Relaxed structures: Zr2Nb3Fe

In Zr2Nb3Fe, one Nb atom in 12 was replaced by Mn, Sn or Ta. All runs used one cell of 24 atoms, in which the atoms and the lattice relaxed.

Zr2Nb3Fe (R-3m), relaxed in PBEsol:
{"group": "R-3m", "cell": {"a": 5.519, "c": 12.322}, "sites": [["Fe", "3a", 0, 0, 0], ["Nb", "9d", 0, 0.5, 0.5], ["Zr", "6c", 0, 0, 0.3746]]}

Zr2Nb3Fe (R-3m), relaxed in HSE12s:
{"group": "R-3m", "cell": {"a": 5.665, "c": 11.93}, "sites": [["Fe", "3a", 0, 0, 0], ["Nb", "9d", 0, 0.5, 0.5], ["Zr", "6c", 0, 0, 0.3751]]}

Mn substituting for Nb in Zr2Nb3Fe (R-3m), 1 in 12, spin-polarized, relaxed in PBEsol:
{"group": "C2/m", "cell": {"a": 10.436, "b": 10.962, "c": 7.444, "beta": 93.64}, "sites": [["Fe", "4h", 0, 0.2535, 0.5], ["Fe", "4i", 0.2479, 0.5, 0.007], ["Mn", "2b", 0, 0.5, 0], ["Nb", "2a", 0, 0, 0], ["Nb", "4f", 0.25, 0.25, 0.5], ["Nb", "8j", 0.1216, 0.3786, 0.7605], ["Nb", "8j", 0.1236, 0.1266, 0.7477], ["Zr", "4i", 0.1243, 0.5, 0.3688], ["Zr", "4i", 0.1264, 0, 0.3717], ["Zr", "8j", 0.1259, 0.2527, 0.1252]]}

Mn substituting for Nb in Zr2Nb3Fe (R-3m), 1 in 12, spin-polarized, relaxed in HSE06 (doubtful):
{"group": "C2/m", "cell": {"a": 10.947, "b": 10.771, "c": 7.721, "beta": 90.29}, "sites": [["Fe", "4h", 0, 0.2527, 0.5], ["Fe", "4i", 0.2487, 0.5, 0.0016], ["Mn", "2b", 0, 0.5, 0], ["Nb", "2a", 0, 0, 0], ["Nb", "4f", 0.25, 0.25, 0.5], ["Nb", "8j", 0.1241, 0.1264, 0.7488], ["Nb", "8j", 0.1282, 0.3784, 0.7501], ["Zr", "4i", 0.1229, 0, 0.3736], ["Zr", "4i", 0.1243, 0.5, 0.3709], ["Zr", "8j", 0.1253, 0.2529, 0.1246]]}

Mn substituting for Nb in Zr2Nb3Fe (R-3m), 1 in 12, spin-polarized, relaxed in HSE12s (doubtful):
{"group": "C2/m", "cell": {"a": 11.243, "b": 10.768, "c": 7.691, "beta": 90.95}, "sites": [["Fe", "4h", 0, 0.2501, 0.5], ["Fe", "4i", 0.2481, 0, 0.0037], ["Mn", "2a", 0, 0, 0], ["Nb", "2b", 0, 0.5, 0], ["Nb", "4f", 0.25, 0.25, 0.5], ["Nb", "8j", 0.1262, 0.3759, 0.2497], ["Nb", "8j", 0.1301, 0.1245, 0.2569], ["Zr", "4i", 0.1213, 0.5, 0.6268], ["Zr", "4i", 0.1233, 0, 0.6288], ["Zr", "8j", 0.1242, 0.2497, 0.8724]]}

Sn substituting for Nb in Zr2Nb3Fe (R-3m), 1 in 12, relaxed in PBEsol:
{"group": "C2/m", "cell": {"a": 10.485, "b": 10.988, "c": 7.607, "beta": 96.16}, "sites": [["Fe", "4h", 0, 0.2505, 0.5], ["Fe", "4i", 0.2438, 0, 0.0026], ["Nb", "2a", 0, 0, 0], ["Nb", "4f", 0.25, 0.25, 0.5], ["Nb", "8j", 0.1246, 0.1255, 0.7493], ["Nb", "8j", 0.1271, 0.375, 0.7471], ["Sn", "2b", 0, 0.5, 0], ["Zr", "4i", 0.1247, 0, 0.3747], ["Zr", "4i", 0.1265, 0.5, 0.3782], ["Zr", "8j", 0.127, 0.2499, 0.125]]}

Sn substituting for Nb in Zr2Nb3Fe (R-3m), 1 in 12, relaxed in HSE06:
{"group": "C2/m", "cell": {"a": 10.443, "b": 11.199, "c": 7.657, "beta": 97.61}, "sites": [["Fe", "4h", 0, 0.2518, 0.5], ["Fe", "4i", 0.241, 0, 0.9958], ["Nb", "2a", 0, 0, 0], ["Nb", "4f", 0.25, 0.25, 0.5], ["Nb", "8j", 0.1246, 0.1256, 0.7492], ["Nb", "8j", 0.1276, 0.3757, 0.7486], ["Sn", "2b", 0, 0.5, 0], ["Zr", "4i", 0.1258, 0, 0.375], ["Zr", "4i", 0.1279, 0.5, 0.3795], ["Zr", "8j", 0.127, 0.2503, 0.1251]]}

Sn substituting for Nb in Zr2Nb3Fe (R-3m), 1 in 12, relaxed in HSE12s:
{"group": "C2/m", "cell": {"a": 10.411, "b": 11.196, "c": 7.693, "beta": 97.91}, "sites": [["Fe", "4h", 0, 0.2521, 0.5], ["Fe", "4i", 0.2412, 0, 0.9939], ["Nb", "2a", 0, 0, 0], ["Nb", "4f", 0.25, 0.25, 0.5], ["Nb", "8j", 0.1242, 0.1252, 0.7481], ["Nb", "8j", 0.1269, 0.3756, 0.7483], ["Sn", "2b", 0, 0.5, 0], ["Zr", "4i", 0.1258, 0, 0.3753], ["Zr", "4i", 0.1278, 0.5, 0.3808], ["Zr", "8j", 0.1275, 0.2508, 0.1245]]}

Ta substituting for Nb in Zr2Nb3Fe (R-3m), 1 in 12, relaxed in PBEsol:
{"group": "C2/m", "cell": {"a": 10.397, "b": 11.032, "c": 7.591, "beta": 95.17}, "sites": [["Fe", "4h", 0, 0.2499, 0.5], ["Fe", "4i", 0.2488, 0.5, 0.9997], ["Nb", "2a", 0, 0, 0], ["Nb", "4f", 0.25, 0.25, 0.5], ["Nb", "8j", 0.1251, 0.3749, 0.7493], ["Nb", "8j", 0.1251, 0.1249, 0.7502], ["Ta", "2b", 0, 0.5, 0], ["Zr", "4i", 0.1243, 0, 0.3747], ["Zr", "4i", 0.1246, 0.5, 0.3743], ["Zr", "8j", 0.1251, 0.2507, 0.1251]]}

Ta substituting for Nb in Zr2Nb3Fe (R-3m), 1 in 12, relaxed in HSE06:
{"group": "C2/m", "cell": {"a": 10.329, "b": 11.281, "c": 7.665, "beta": 97.71}, "sites": [["Fe", "4h", 0, 0.2502, 0.5], ["Fe", "4i", 0.2495, 0.5, 0.0002], ["Nb", "2a", 0, 0, 0], ["Nb", "4f", 0.25, 0.25, 0.5], ["Nb", "8j", 0.1248, 0.125, 0.7496], ["Nb", "8j", 0.125, 0.375, 0.7501], ["Ta", "2b", 0, 0.5, 0], ["Zr", "4i", 0.1245, 0, 0.3745], ["Zr", "4i", 0.1251, 0.5, 0.3755], ["Zr", "8j", 0.1252, 0.2509, 0.1252]]}

Ta substituting for Nb in Zr2Nb3Fe (R-3m), 1 in 12, relaxed in HSE12s:
{"group": "C2/m", "cell": {"a": 10.299, "b": 11.31, "c": 7.674, "beta": 98.18}, "sites": [["Fe", "4h", 0, 0.2502, 0.5], ["Fe", "4i", 0.2495, 0.5, 0.0002], ["Nb", "2a", 0, 0, 0], ["Nb", "4f", 0.25, 0.25, 0.5], ["Nb", "8j", 0.1247, 0.125, 0.7495], ["Nb", "8j", 0.125, 0.375, 0.7502], ["Ta", "2b", 0, 0.5, 0], ["Zr", "4i", 0.1248, 0, 0.3749], ["Zr", "4i", 0.1254, 0.5, 0.376], ["Zr", "8j", 0.1249, 0.2509, 0.1248]]}
